Relaxed structures: CuAl with Co on 2 of 10 Cu sites

The cell and atoms relaxed within their starting symmetry. The learned potential PET-MAD chose the sites of any additives.

The crystal (Al10Co2Cu8), relaxed in r2SCAN:
{"group": "P-1", "cell": {"a": 6.264, "b": 6.35, "c": 8.101, "alpha": 71.36, "beta": 71.19, "gamma": 63.63}, "sites": [["Al", "2i", 0.0184, 0.2482, 0.179], ["Al", "2i", 0.0219, 0.2328, 0.6912], ["Al", "2i", 0.4568, 0.8632, 0.9332], ["Al", "2i", 0.4689, 0.8534, 0.4052], ["Al", "2i", 0.4943, 0.4951, 0.7501], ["Co", "2i", 0.232, 0.2867, 0.8698], ["Cu", "1a", 0, 0, 0], ["Cu", "1b", 0, 0, 0.5], ["Cu", "2i", 0.227, 0.5605, 0.5505], ["Cu", "2i", 0.2385, 0.2856, 0.3708], ["Cu", "2i", 0.241, 0.5526, 0.0541]]}
